Relaxed point defects in NbAlCl8 (Immm)

Each is one defect in a periodic cell, named by the atoms that it adds and removes. Nearby atoms may have rearranged, and its site needn't be the most stable one. Unless it was free, the lattice is the bulk crystal's, which may come from another functional.

Cl in place of one Al atom (Al5Cl49Nb6, charge +1, atomic moments summing to 0.8 μB), loosely relaxed in r2SCAN+rVV10:
60
Lattice="0 0 9.9531 -7.2375 11.148 4.9765 -7.2375 -11.148 4.9765" pbc="T T T"
Cl -1.764 -0.008 2.318
Cl -3.927 1.935 4.829
Cl -3.791 -5.542 4.897
Cl -3.743 5.537 4.935
Cl -7.216 -9.533 4.987
Nb -5.219 -3.792 4.957
Cl -3.783 -2.023 4.999
Nb -5.263 3.861 4.974
Cl -7.241 5.437 5.046
Cl -7.22 9.537 4.984
Cl -7.243 -2.155 5.053
Cl -7.258 2.242 5.142
Cl -5.423 -7.449 7.34
Cl -9.018 -3.829 7.272
Cl -5.481 -3.827 7.263
Cl -5.472 -0.116 7.271
Cl -9.074 -0.043 7.289
Cl -9.119 3.796 7.296
Cl -5.345 3.796 7.291
Cl -9.07 -7.47 7.354
Cl -9.064 7.468 7.378
Cl -5.42 7.478 7.372
Cl -1.731 -0.006 7.633
Al -7.243 -7.468 8.341
Al -7.284 -0.104 8.426
Al -7.241 7.478 8.37
Cl -7.117 1.699 9.581
Cl -7.29 -1.887 9.656
Cl -7.225 -9.106 9.899
Cl -7.243 -5.845 9.913
Cl -3.469 -1.761 9.947
Nb -2.01 -0.025 9.946
Cl -3.45 1.734 9.941
Cl -7.232 5.843 9.927
Cl -7.245 9.101 9.941
Cl -11.005 -1.751 9.953
Nb -12.43 0.015 9.961
Cl -10.959 1.746 9.969
Al -7.24 -7.482 11.466
Al -7.243 7.465 11.499
Cl -7.167 -0.477 12.126
Cl -12.675 0.006 12.287
Cl -9.065 -7.492 12.454
Cl -5.42 -7.472 12.47
Cl -9.059 7.449 12.501
Cl -5.428 7.473 12.506
Cl -8.971 -3.65 12.603
Cl -5.506 -3.649 12.59
Cl -8.919 3.82 12.635
Cl -5.557 3.839 12.618
Cl -8.863 0.242 12.972
Cl -5.543 0.361 13.102
Cl -10.625 1.948 14.805
Cl -10.701 -5.538 14.851
Cl -7.248 -5.384 14.855
Nb -9.278 -3.786 14.928
Cl -10.705 -2.014 14.948
Nb -9.277 3.81 14.937
Cl -10.74 5.537 14.894
Cl -12.7 0.028 17.598

Cl in place of one Nb atom (Al6Cl49Nb5, charge -2), relaxed in r2SCAN+rVV10:
60
Lattice="0 0 9.9531 -7.2375 11.148 4.9765 -7.2375 -11.148 4.9765" pbc="T T T"
Cl -1.672 -0.011 2.4
Cl -3.934 -5.619 4.979
Nb -5.316 -3.823 4.978
Cl -3.822 -2.118 4.976
Cl -3.823 2.112 4.975
Nb -5.315 3.819 4.976
Cl -3.932 5.614 4.976
Cl -9.236 -7.39 7.336
Cl -5.568 -3.783 7.302
Cl -9.052 -3.682 7.293
Cl -5.148 -0.003 7.275
Cl -9.05 3.685 7.292
Cl -5.569 3.784 7.3
Cl -8.722 0.006 7.437
Cl -9.23 7.378 7.35
Cl -5.58 -7.423 7.534
Cl -5.573 7.433 7.519
Cl -1.67 -0.012 7.557
Al -7.458 -7.458 8.388
Al -6.89 0.003 8.384
Al -7.443 7.457 8.388
Cl -6.903 -1.623 9.949
Cl -7.508 -9.079 9.954
Cl -7.537 -5.819 9.955
Cl -11.165 -2.266 9.96
Cl -3.426 -1.671 9.955
Cl -11.527 0.002 9.955
Nb -1.719 -0.012 9.955
Cl -6.904 1.628 9.95
Cl -3.438 1.635 9.954
Cl -11.21 2.264 9.951
Cl -7.503 5.817 9.956
Cl -7.493 9.078 9.955
Al -7.459 -7.458 11.521
Al -6.89 0.002 11.515
Al -7.444 7.458 11.522
Cl -11.905 0.005 12.241
Cl -5.582 -7.423 12.375
Cl -5.574 7.436 12.393
Cl -8.721 0.003 12.462
Cl -9.238 -7.392 12.573
Cl -5.57 -3.787 12.608
Cl -9.049 -3.686 12.617
Cl -5.148 -0.004 12.627
Cl -9.051 3.685 12.613
Cl -5.569 3.787 12.605
Cl -9.23 7.38 12.561
Cl -7.352 -9.445 14.933
Cl -10.798 -5.38 14.932
Cl -7.353 -5.367 14.934
Nb -9.321 -3.653 14.931
Cl -7.247 -2.119 14.931
Cl -10.674 -1.849 14.929
Cl -10.673 1.856 14.929
Cl -7.247 2.119 14.928
Nb -9.318 3.659 14.929
Cl -10.792 5.387 14.93
Cl -7.351 5.367 14.93
Cl -7.336 9.438 14.932
Cl -11.904 -0.005 17.621

Cl in place of one Nb atom (Al6Cl49Nb5, charge -4), relaxed in r2SCAN+rVV10:
60
Lattice="0 0 9.9531 -7.2375 11.148 4.9765 -7.2375 -11.148 4.9765" pbc="T T T"
Cl -2.042 -0.002 2.396
Cl -7.184 -5.379 4.965
Cl -3.621 -5.278 4.951
Nb -5.261 -3.763 4.965
Cl -3.937 -1.882 4.968
Cl -3.953 1.885 4.991
Nb -5.278 3.765 4.993
Cl -3.634 5.275 5.014
Cl -7.2 5.379 4.99
Cl -5.435 -7.481 7.298
Cl -8.929 -3.799 7.251
Cl -5.491 -3.74 7.3
Cl -5.552 -0.005 7.292
Cl -5.521 3.733 7.33
Cl -8.958 3.791 7.268
Cl -5.413 7.493 7.292
Cl -9.068 -7.494 7.502
Cl -9.147 -0.007 7.497
Cl -9.045 7.495 7.483
Cl -2.043 -0.001 7.565
Al -7.191 -7.559 8.376
Al -7.296 -0.002 8.405
Al -7.172 7.561 8.366
Cl -10.171 -3.058 9.929
Cl -12.254 0.005 9.941
Cl -7.133 5.933 9.949
Cl -7.135 -9.176 9.955
Cl -7.148 -5.936 9.963
Cl -3.747 -1.695 9.958
Cl -7.192 -1.618 9.957
Nb -2.056 -0.002 9.957
Cl -7.203 1.621 9.951
Cl -3.763 1.673 9.955
Cl -10.181 3.05 9.975
Cl -7.127 9.173 9.95
Al -7.181 -7.568 11.543
Al -7.293 0.004 11.503
Al -7.176 7.559 11.535
Cl -12.497 0.009 12.24
Cl -9.054 -7.506 12.425
Cl -9.144 0 12.412
Cl -9.051 7.491 12.414
Cl -5.421 -7.495 12.614
Cl -8.942 -3.8 12.636
Cl -5.5 -3.732 12.581
Cl -5.55 0.012 12.617
Cl -5.504 3.746 12.609
Cl -5.419 7.485 12.611
Cl -8.944 3.796 12.655
Cl -7.7 -9.447 14.939
Cl -10.677 -5.527 14.925
Nb -9.283 -3.697 14.922
Cl -7.315 -2.086 14.914
Cl -10.738 -1.958 14.926
Cl -10.749 1.949 14.927
Cl -7.329 2.083 14.942
Nb -9.299 3.691 14.936
Cl -10.691 5.522 14.935
Cl -7.689 9.454 14.929
Cl -12.505 0.002 17.591

Cl in place of one Nb atom (Al6Cl49Nb5, charge -1, atomic moments summing to 0.8 μB), relaxed in r2SCAN+rVV10:
60
Lattice="0 0 9.9531 -7.2375 11.148 4.9765 -7.2375 -11.148 4.9765" pbc="T T T"
Cl -1.602 -0.011 2.387
Cl -3.935 -5.602 4.979
Nb -5.312 -3.793 4.977
Cl -3.817 -2.094 4.976
Cl -3.821 2.09 4.973
Nb -5.314 3.79 4.975
Cl -3.934 5.596 4.976
Cl -9.24 -7.378 7.347
Cl -5.571 -3.777 7.299
Cl -9.055 -3.687 7.293
Cl -5.157 0.004 7.299
Cl -9.063 3.684 7.294
Cl -5.576 3.78 7.296
Cl -9.22 7.382 7.341
Cl -8.754 0.007 7.439
Cl -5.58 -7.442 7.526
Cl -5.571 7.456 7.5
Cl -1.602 -0.009 7.573
Al -7.458 -7.447 8.392
Al -6.913 0.002 8.387
Al -7.438 7.451 8.388
Cl -6.923 -1.626 9.949
Cl -7.517 -9.073 9.956
Cl -7.498 -5.809 9.956
Cl -11.075 -2.234 9.956
Cl -3.392 -1.649 9.957
Cl -11.555 -0.061 9.954
Nb -1.7 -0.029 9.957
Cl -6.913 1.63 9.95
Cl -3.368 1.659 9.958
Cl -11.34 2.187 9.954
Cl -7.473 5.816 9.957
Cl -7.499 9.074 9.955
Al -7.461 -7.447 11.521
Al -6.914 0.002 11.512
Al -7.439 7.453 11.524
Cl -11.959 -0.044 12.188
Cl -5.582 -7.44 12.386
Cl -5.571 7.459 12.411
Cl -8.757 0.006 12.458
Cl -9.245 -7.38 12.563
Cl -5.571 -3.781 12.609
Cl -9.053 -3.69 12.614
Cl -5.161 0.002 12.604
Cl -9.065 3.686 12.609
Cl -5.576 3.784 12.607
Cl -9.221 7.386 12.572
Cl -7.35 -9.379 14.934
Cl -10.808 -5.389 14.931
Cl -7.358 -5.363 14.932
Nb -9.314 -3.684 14.93
Cl -7.25 -2.115 14.93
Cl -10.668 -1.86 14.927
Cl -10.672 1.861 14.928
Cl -7.254 2.116 14.926
Nb -9.317 3.685 14.928
Cl -10.806 5.395 14.93
Cl -7.362 5.361 14.93
Cl -7.257 9.475 14.931
Cl -11.954 -0.046 17.673

Cl in place of one Nb atom (Al6Cl49Nb5, charge -3, atomic moments summing to 0.8 μB), relaxed in r2SCAN+rVV10:
60
Lattice="0 0 9.9531 -7.2375 11.148 4.9765 -7.2375 -11.148 4.9765" pbc="T T T"
Cl -1.918 0.01 2.394
Cl -3.8 -5.513 4.97
Nb -5.286 -3.799 4.972
Cl -3.871 -2.011 4.973
Cl -3.927 1.976 4.984
Nb -5.262 3.839 4.985
Cl -3.671 5.399 4.995
Cl -8.953 -3.752 7.255
Cl -5.495 -3.776 7.304
Cl -5.438 -0.003 7.3
Cl -9.023 3.748 7.291
Cl -5.548 3.796 7.313
Cl -5.458 7.546 7.322
Cl -5.49 -7.476 7.359
Cl -9.02 -0.025 7.43
Cl -9.136 -7.442 7.456
Cl -9.093 7.444 7.46
Cl -1.915 0.013 7.565
Al -7.284 -7.512 8.379
Al -7.196 -0.012 8.394
Al -7.234 7.545 8.37
Cl -10.246 -2.903 9.942
Cl -12.121 0.169 9.95
Cl -7.261 -9.134 9.952
Cl -7.246 -5.884 9.957
Cl -3.596 -1.702 9.955
Cl -7.117 -1.624 9.953
Nb -1.956 0.023 9.956
Cl -7.152 1.617 9.952
Cl -3.688 1.652 9.955
Cl -10.541 2.334 9.959
Cl -7.174 5.918 9.956
Cl -7.235 9.16 9.956
Al -7.282 -7.516 11.531
Al -7.197 -0.011 11.511
Al -7.234 7.545 11.543
Cl -12.361 0.093 12.211
Cl -9.095 7.445 12.448
Cl -9.131 -7.451 12.458
Cl -5.487 -7.484 12.549
Cl -9.021 -0.023 12.473
Cl -8.955 -3.752 12.639
Cl -5.494 -3.777 12.593
Cl -5.44 0.003 12.607
Cl -9.015 3.75 12.621
Cl -5.538 3.801 12.609
Cl -5.457 7.543 12.589
Cl -7.644 -9.372 14.938
Cl -10.728 -5.498 14.925
Cl -7.243 -5.394 14.924
Nb -9.309 -3.707 14.925
Cl -7.251 -2.129 14.923
Cl -10.721 -1.931 14.926
Cl -10.742 1.94 14.927
Cl -7.317 2.111 14.935
Nb -9.283 3.666 14.932
Cl -7.263 5.385 14.935
Cl -10.693 5.476 14.932
Cl -7.523 9.515 14.93
Cl -12.361 0.087 17.64

Al in place of one Cl atom (Al7Cl47Nb6, charge +2), loosely relaxed in r2SCAN+rVV10:
60
Lattice="0 0 9.9531 -7.2375 11.148 4.9765 -7.2375 -11.148 4.9765" pbc="T T T"
Cl -1.516 0.527 2.693
Al -1.565 2.391 3.896
Cl -3.672 1.992 4.844
Cl -7.13 -9.361 4.949
Nb -5.203 -4.04 4.975
Nb -5.337 3.847 4.953
Cl -7.214 5.341 5.005
Cl -3.823 5.525 5.014
Cl -7.335 -5.618 5.129
Cl -7.146 -2.358 5.058
Cl -3.868 -5.835 5.179
Cl -3.783 -2.334 5.18
Cl -7.236 9.75 5.26
Cl -5.356 3.498 7.239
Cl -8.91 3.593 7.246
Cl -9.257 -7.13 7.384
Cl -5.644 -4.131 7.438
Cl -8.898 -3.94 7.357
Cl -5.285 -0.161 7.389
Cl -8.903 -0.115 7.432
Cl -9.08 7.356 7.466
Cl -5.451 7.425 7.462
Al -7.355 -5.775 7.632
Cl -1.796 0.103 7.633
Cl -6.021 -7.466 7.664
Al -7.083 -0.101 8.431
Al -7.265 7.397 8.475
Cl -10.937 1.824 9.773
Cl -7.51 -5.439 9.881
Nb -1.815 0.29 9.872
Cl -10.919 -1.738 10.027
Cl -7.071 -1.731 10.001
Nb -12.306 0.041 9.983
Cl -7.048 1.519 10.005
Cl -7.254 9.049 10.019
Cl -3.306 1.977 10.06
Cl -7.274 5.799 10.07
Cl -3.199 -1.431 10.361
Al -7.647 -7.582 10.858
Al -7.104 -0.101 11.574
Al -7.228 7.446 11.619
Cl -5.745 -7.918 11.699
Cl -12.527 0.199 12.282
Cl -9.062 -7.26 12.42
Cl -8.947 -0.121 12.528
Cl -8.929 -3.764 12.613
Cl -8.909 3.685 12.601
Cl -5.424 3.681 12.585
Cl -5.383 7.442 12.572
Cl -5.486 -4.151 12.687
Cl -5.339 -0.187 12.669
Cl -9.005 7.515 12.698
Nb -9.274 -3.737 14.843
Cl -10.742 -5.441 14.892
Cl -10.629 1.769 14.851
Cl -7.167 2.041 14.866
Nb -9.26 3.538 14.899
Cl -10.69 5.294 14.93
Cl -10.602 -1.966 15.08
Cl -12.78 -0.154 17.677

Al in place of one Cl atom (Al7Cl47Nb6, charge +4), loosely relaxed in r2SCAN+rVV10:
60
Lattice="0 0 9.9531 -7.2375 11.148 4.9765 -7.2375 -11.148 4.9765" pbc="T T T"
Al -3.43 2.108 2.526
Cl -1.899 0.436 2.572
Cl -3.703 1.996 4.828
Cl -7.083 2.065 4.909
Cl -3.862 5.508 4.929
Nb -5.142 -4.042 5.018
Cl -7.187 -9.432 5.132
Cl -3.803 -5.836 5.139
Cl -7.149 -2.448 5.135
Nb -5.354 3.839 5.113
Cl -7.282 -5.749 5.184
Cl -3.747 -2.322 5.161
Cl -7.286 9.604 5.253
Cl -8.881 3.613 7.125
Cl -5.281 -0.049 7.323
Cl -5.26 3.591 7.34
Cl -5.571 -4.188 7.446
Cl -8.835 -4.096 7.436
Cl -8.922 -0.112 7.427
Cl -9.054 7.348 7.39
Cl -5.426 7.365 7.456
Al -7.279 -5.871 7.583
Cl -9.19 -7.283 7.687
Cl -1.882 0.238 7.738
Cl -5.94 -7.481 7.933
Al -7.078 -0.043 8.368
Al -7.258 7.395 8.446
Cl -7.099 1.632 9.922
Cl -7.378 -5.247 9.973
Cl -6.942 -1.613 10.003
Nb -1.753 0.033 9.962
Cl -10.83 1.837 10.02
Cl -7.253 9.078 9.957
Cl -10.933 -1.698 10.093
Nb -12.26 0.119 10.099
Cl -7.291 5.821 10.065
Cl -3.336 -1.555 10.197
Cl -3.358 1.974 10.186
Al -7.187 -6.926 11.309
Al -7.049 0.056 11.495
Al -7.235 7.504 11.575
Cl -5.403 -7.636 12.016
Cl -8.979 -7.482 12.16
Cl -12.673 0.094 12.365
Cl -5.168 0.117 12.534
Cl -5.205 3.524 12.477
Cl -8.81 3.573 12.533
Cl -8.754 -0.155 12.642
Cl -5.406 7.502 12.572
Cl -5.509 -4.119 12.725
Cl -8.949 -3.856 12.688
Cl -9.008 7.569 12.665
Cl -10.684 1.781 14.783
Nb -9.294 3.525 14.801
Cl -10.628 5.331 14.762
Cl -7.145 5.317 14.789
Nb -9.263 -3.836 14.925
Cl -10.702 -5.566 14.996
Cl -10.589 -2.083 15.184
Cl -12.787 -0.003 17.808

Al in place of one Cl atom (Al7Cl47Nb6, charge +3, atomic moments summing to 0.9 μB), loosely relaxed in r2SCAN+rVV10:
60
Lattice="0 0 9.9531 -7.2375 11.148 4.9765 -7.2375 -11.148 4.9765" pbc="T T T"
Cl -1.997 0.35 2.58
Al -3.467 2.067 2.573
Cl -3.645 1.99 4.878
Cl -7.091 5.371 4.913
Cl -7.051 2.113 4.976
Cl -3.788 5.561 4.977
Cl -7.33 -9.412 5.117
Nb -5.215 -3.928 5.177
Cl -7.262 -2.398 5.245
Nb -5.243 3.847 5.161
Cl -7.274 -5.688 5.319
Cl -7.319 9.634 5.291
Cl -3.814 -5.675 5.425
Cl -3.856 -2.187 5.423
Cl -8.84 3.696 7.198
Cl -9.075 -7.417 7.446
Cl -5.409 0.042 7.424
Cl -5.185 3.644 7.428
Cl -5.443 7.44 7.439
Cl -9.066 -4.084 7.476
Cl -9.043 -0.039 7.482
Cl -9.088 7.402 7.561
Al -7.456 -5.73 7.714
Cl -5.782 -4.082 7.658
Cl -1.998 0.179 7.734
Cl -5.827 -7.346 8.062
Al -7.213 0.032 8.449
Al -7.232 7.454 8.501
Cl -7.7 -5.685 9.993
Nb -1.895 -0.01 9.973
Cl -7.213 1.689 10.02
Cl -11.034 1.976 9.981
Cl -7.178 9.134 10.011
Cl -11.013 -1.562 10.144
Cl -7.091 -1.558 10.068
Nb -12.414 0.205 10.1
Cl -7.181 5.872 10.112
Cl -7.557 -9.405 10.228
Al -6.521 -7.601 10.214
Cl -3.425 -1.666 10.191
Cl -3.498 1.89 10.22
Al -7.144 0.101 11.579
Al -7.158 7.554 11.62
Cl -5.346 -7.284 11.912
Cl -12.762 0.222 12.39
Cl -5.166 3.549 12.517
Cl -5.265 0.106 12.612
Cl -8.733 3.649 12.562
Cl -8.885 -3.9 12.701
Cl -8.849 -0.098 12.728
Cl -8.954 7.606 12.665
Cl -5.353 7.553 12.651
Cl -5.459 -4.011 12.896
Cl -10.599 1.938 14.812
Cl -10.464 5.493 14.784
Cl -10.736 -5.597 14.939
Nb -9.326 -3.841 14.914
Nb -9.147 3.667 14.857
Cl -10.683 -2.093 15.098
Cl -12.89 0.035 17.803

Al in place of one Nb atom (Al7Cl48Nb5, charge -2), relaxed in r2SCAN+rVV10:
60
Lattice="0 0 9.9531 -7.2375 11.148 4.9765 -7.2375 -11.148 4.9765" pbc="T T T"
Cl -1.961 0.001 2.395
Cl -3.811 -5.526 4.977
Nb -5.252 -3.775 4.977
Cl -3.845 -2.001 4.977
Cl -3.842 1.996 4.976
Nb -5.252 3.767 4.976
Cl -3.813 5.521 4.977
Cl -5.44 -7.518 7.332
Cl -8.992 -3.775 7.288
Cl -5.509 -3.772 7.299
Cl -8.983 0 7.301
Cl -5.448 -0.001 7.289
Cl -8.991 3.772 7.288
Cl -5.508 3.765 7.298
Cl -5.442 7.516 7.332
Cl -9.095 -7.438 7.496
Cl -9.097 7.438 7.495
Cl -1.96 0.002 7.562
Al -7.224 -7.556 8.375
Al -7.212 -0.001 8.376
Al -7.226 7.554 8.374
Cl -10.538 -1.841 9.95
Cl -7.199 -9.173 9.955
Cl -7.14 -5.927 9.956
Cl -3.701 -1.677 9.954
Cl -7.163 -1.614 9.951
Al -11.66 0.001 9.953
Nb -2.013 0.002 9.955
Cl -7.165 1.611 9.952
Cl -3.699 1.682 9.955
Cl -10.539 1.844 9.954
Cl -7.143 5.925 9.956
Cl -7.202 9.171 9.956
Al -7.224 -7.557 11.537
Al -7.211 -0.002 11.528
Al -7.226 7.555 11.538
Cl -12.651 0 11.872
Cl -9.097 -7.44 12.414
Cl -9.097 7.438 12.417
Cl -5.439 -7.519 12.578
Cl -8.992 -3.775 12.617
Cl -5.508 -3.776 12.608
Cl -8.982 -0.002 12.603
Cl -5.448 -0.002 12.615
Cl -8.992 3.772 12.618
Cl -5.509 3.769 12.608
Cl -5.44 7.517 12.577
Cl -7.649 -9.425 14.933
Cl -10.684 -5.543 14.93
Cl -7.251 -5.399 14.929
Nb -9.264 -3.767 14.929
Cl -7.257 -2.159 14.929
Cl -10.693 -2.008 14.928
Cl -10.692 2.005 14.928
Cl -7.256 2.154 14.929
Nb -9.264 3.764 14.93
Cl -7.251 5.395 14.931
Cl -10.685 5.54 14.932
Cl -7.651 9.427 14.931
Cl -12.654 0.001 17.988

Al in place of one Nb atom (Al7Cl48Nb5, charge -1, atomic moments summing to 0.8 μB), loosely relaxed in r2SCAN+rVV10:
60
Lattice="0 0 9.9531 -7.2375 11.148 4.9765 -7.2375 -11.148 4.9765" pbc="T T T"
Cl -1.894 0.196 2.397
Cl -3.834 -5.585 4.996
Nb -5.251 -3.813 4.988
Cl -7.221 -2.149 4.993
Cl -3.82 -2.051 4.994
Cl -3.829 2.046 4.969
Nb -5.259 3.808 4.975
Cl -3.838 5.572 4.976
Cl -7.429 9.541 5.225
Cl -8.968 -3.757 7.292
Cl -5.503 -3.808 7.313
Cl -8.951 0.025 7.329
Cl -5.389 0.005 7.331
Cl -8.998 3.723 7.298
Cl -5.51 3.779 7.299
Cl -5.498 -7.603 7.38
Cl -9.138 -7.36 7.433
Cl -5.465 7.434 7.426
Cl -9.127 7.364 7.458
Cl -1.825 -0.053 7.664
Al -7.304 -7.487 8.387
Al -7.171 0.002 8.386
Al -7.289 7.428 8.407
Al -11.623 -0.099 9.667
Cl -10.495 -1.909 9.85
Cl -7.224 -5.849 9.939
Cl -3.729 1.777 9.914
Cl -7.297 9.089 9.944
Cl -7.324 -9.102 9.972
Cl -3.43 -1.675 10.04
Cl -7.101 -1.621 9.951
Nb -2.048 0.225 9.989
Cl -7.185 1.607 9.975
Cl -7.256 5.836 10.014
Cl -10.637 1.734 10.084
Al -7.279 -7.466 11.531
Cl -12.897 -0.252 11.517
Al -7.183 -0.021 11.539
Al -7.256 7.497 11.554
Cl -5.468 -7.476 12.526
Cl -9.129 -7.382 12.463
Cl -5.433 7.522 12.526
Cl -5.496 -3.787 12.617
Cl -8.987 -3.725 12.622
Cl -8.957 -0.057 12.605
Cl -5.397 0.006 12.589
Cl -8.991 3.745 12.62
Cl -5.518 3.801 12.606
Cl -9.066 7.464 12.557
Cl -7.547 -9.349 14.883
Cl -10.704 -5.477 14.927
Cl -7.264 -5.399 14.925
Nb -9.253 -3.727 14.937
Cl -10.668 1.949 14.928
Cl -7.234 2.145 14.923
Nb -9.261 3.725 14.935
Cl -7.273 5.392 14.943
Cl -10.709 5.477 14.935
Cl -10.665 -1.954 14.956
Cl -12.639 0.018 17.759

Nb in place of one Cl atom (Al6Cl47Nb7, charge +2), loosely relaxed in r2SCAN+rVV10:
60
Lattice="0 0 9.9531 -7.2375 11.148 4.9765 -7.2375 -11.148 4.9765" pbc="T T T"
Nb -2.802 3.28 4.255
Cl -3.841 5.412 4.848
Nb -5.027 -3.884 4.926
Cl -7.127 5.223 4.905
Cl -3.588 -2.147 4.97
Cl -7.252 1.97 5.035
Cl -7.11 -2.29 5.076
Cl -7.306 9.558 5.052
Nb -5.403 3.529 5.328
Cl -4.034 1.478 5.379
Cl -9.183 -7.364 6.952
Cl -5.307 -3.957 7.23
Cl -1.839 -0.203 7.229
Cl -8.967 3.71 7.222
Cl -5.292 7.39 7.343
Cl -8.906 7.359 7.357
Cl -8.768 -4.095 7.458
Cl -9.092 0.049 7.457
Cl -5.478 -0.31 7.551
Cl -5.26 3.701 7.594
Cl -6.166 -7.207 8.213
Al -8.036 -5.99 8.325
Al -7.097 7.346 8.371
Al -7.309 -0.085 8.503
Cl -8.111 -9.511 9.422
Nb -1.879 -0.05 9.432
Cl -3.334 1.646 9.802
Cl -10.946 5.432 9.806
Cl -7.103 5.718 9.937
Cl -7.07 8.973 9.938
Cl -10.939 -1.709 10.044
Nb -12.405 -0.009 10.016
Cl -11.159 1.867 10.013
Cl -7.384 -1.708 10.056
Cl -7.217 1.551 10.054
Cl -3.25 -1.655 10.211
Cl -7.232 -5.14 10.254
Al -7.276 -7.523 10.37
Al -7.099 7.34 11.504
Cl -9.136 -7.492 11.648
Al -7.252 -0.084 11.617
Cl -5.776 -7.96 11.769
Cl -12.846 -0.006 12.289
Cl -9.005 -3.576 12.501
Cl -5.396 -0.191 12.544
Cl -8.912 7.371 12.518
Cl -5.29 7.358 12.52
Cl -5.401 -3.746 12.606
Cl -8.817 3.657 12.585
Cl -9.047 -0.05 12.658
Cl -4.914 3.247 12.8
Cl -10.553 -5.526 14.737
Nb -9.04 -3.845 14.722
Cl -7.168 -5.498 14.791
Cl -10.672 1.92 14.805
Cl -10.657 5.457 14.835
Nb -9.271 3.678 14.873
Cl -7.394 -9.593 14.959
Cl -10.412 -2.147 15.279
Cl -12.774 -0.102 17.692

Nb in place of one Cl atom (Al6Cl47Nb7, charge +4, atomic moments summing to 1.7 μB), loosely relaxed in r2SCAN+rVV10:
60
Lattice="0 0 9.9531 -7.2375 11.148 4.9765 -7.2375 -11.148 4.9765" pbc="T T T"
Cl -1.754 0.045 2.57
Cl -3.765 -5.661 4.92
Cl -3.661 -2.126 4.881
Cl -3.702 2.121 4.914
Cl -3.809 5.639 4.927
Nb -5.07 -3.843 4.982
Nb -5.121 3.831 5.042
Cl -7.365 -5.308 5.114
Cl -7.193 -2.06 5.155
Cl -7.393 5.313 5.167
Cl -7.283 2.078 5.342
Cl -7.204 -9.444 5.383
Cl -7.198 9.518 5.385
Cl -5.197 -0.008 6.928
Cl -5.442 -3.815 7.249
Cl -5.444 3.828 7.316
Cl -9.146 -7.258 7.468
Cl -8.88 -0.176 7.493
Cl -9.134 7.277 7.474
Cl -5.571 -7.334 7.584
Cl -5.58 7.374 7.574
Cl -1.519 0.026 7.986
Al -6.887 -0.093 8.136
Al -7.393 -7.368 8.583
Al -7.387 7.394 8.597
Cl -6.552 -1.661 9.669
Cl -6.759 1.533 9.657
Cl -7.419 -9.089 10.044
Cl -7.407 9.117 10.055
Cl -7.37 -5.846 10.249
Cl -3.388 -1.78 10.181
Nb -12.749 0.04 10.225
Nb -2.088 0.028 10.226
Cl -3.483 1.77 10.155
Cl -7.343 5.873 10.26
Cl -11.072 -1.656 10.638
Cl -10.973 1.653 10.626
Al -6.862 -0.055 11.309
Al -7.428 -7.573 11.702
Al -7.415 7.599 11.716
Cl -8.399 -1.555 12.089
Cl -8.339 1.45 12.291
Nb -10.378 -0.01 12.466
Cl -5.266 -0.03 12.635
Cl -9.234 -7.631 12.721
Cl -5.702 -3.814 12.704
Cl -9.232 7.643 12.717
Cl -5.674 -7.674 12.82
Cl -12.804 0.039 12.836
Cl -5.792 3.75 12.775
Cl -9.652 4.485 12.845
Cl -5.666 7.701 12.839
Cl -9.752 -4.518 12.954
Cl -10.455 -1.613 14.518
Cl -10.532 1.661 14.518
Nb -8.972 -3.562 14.8
Nb -9.014 3.583 14.773
Cl -10.261 4.337 16.421
Cl -10.116 -4.185 16.574
Cl -12.426 0.037 17.963

Nb in place of one Cl atom (Al6Cl47Nb7, charge -2), loosely relaxed in r2SCAN+rVV10:
60
Lattice="0 0 9.9531 -7.2375 11.148 4.9765 -7.2375 -11.148 4.9765" pbc="T T T"
Cl -1.793 0.225 2.495
Cl -7.124 -9.632 4.972
Cl -3.472 -5.163 4.981
Cl -6.842 -5.05 4.968
Nb -4.922 -3.359 4.977
Cl -6.994 -1.834 4.977
Cl -3.362 -1.531 4.976
Nb -1.923 0.685 4.976
Cl -3.778 2.118 4.978
Nb -5.394 3.815 4.98
Cl -3.893 5.557 4.981
Cl -7.215 9.494 4.984
Cl -9.283 -7.433 7.182
Cl -8.679 -3.565 7.299
Cl -5.131 -3.33 7.308
Cl -5.371 0.194 7.348
Cl -5.641 3.749 7.338
Cl -9.163 3.828 7.308
Cl -8.844 7.594 7.384
Cl -9.006 0.126 7.458
Cl -1.799 0.22 7.455
Cl -5.192 7.37 7.459
Cl -5.927 -8.259 7.849
Al -7.158 0.178 8.39
Al -7.038 7.463 8.372
Al -7.911 -8.177 8.606
Cl -10.84 -1.864 9.949
Cl -3.291 -1.755 9.95
Nb -1.93 0.116 9.947
Cl -11.127 1.686 9.94
Cl -7.702 -6.324 9.953
Cl -7.07 -1.443 9.955
Nb -12.415 -0.205 9.951
Cl -3.55 1.734 9.953
Cl -7.19 1.805 9.952
Cl -7.127 5.864 9.951
Cl -6.98 9.127 9.952
Al -7.906 -8.184 11.293
Al -7.158 0.18 11.518
Al -7.031 7.464 11.531
Cl -5.919 -8.268 12.042
Cl -12.606 -0.319 12.286
Cl -9.009 0.132 12.445
Cl -5.184 7.36 12.44
Cl -8.835 7.597 12.522
Cl -8.672 -3.552 12.598
Cl -5.122 -3.326 12.598
Cl -5.372 0.194 12.56
Cl -5.638 3.747 12.574
Cl -9.149 3.831 12.595
Cl -9.276 -7.443 12.721
Cl -10.362 -5.295 14.914
Nb -8.93 -3.543 14.926
Cl -10.424 -1.81 14.927
Cl -10.689 1.929 14.92
Cl -7.374 2.175 14.933
Nb -9.378 3.771 14.927
Cl -7.369 5.412 14.93
Cl -10.862 5.51 14.922
Cl -12.622 -0.334 17.569
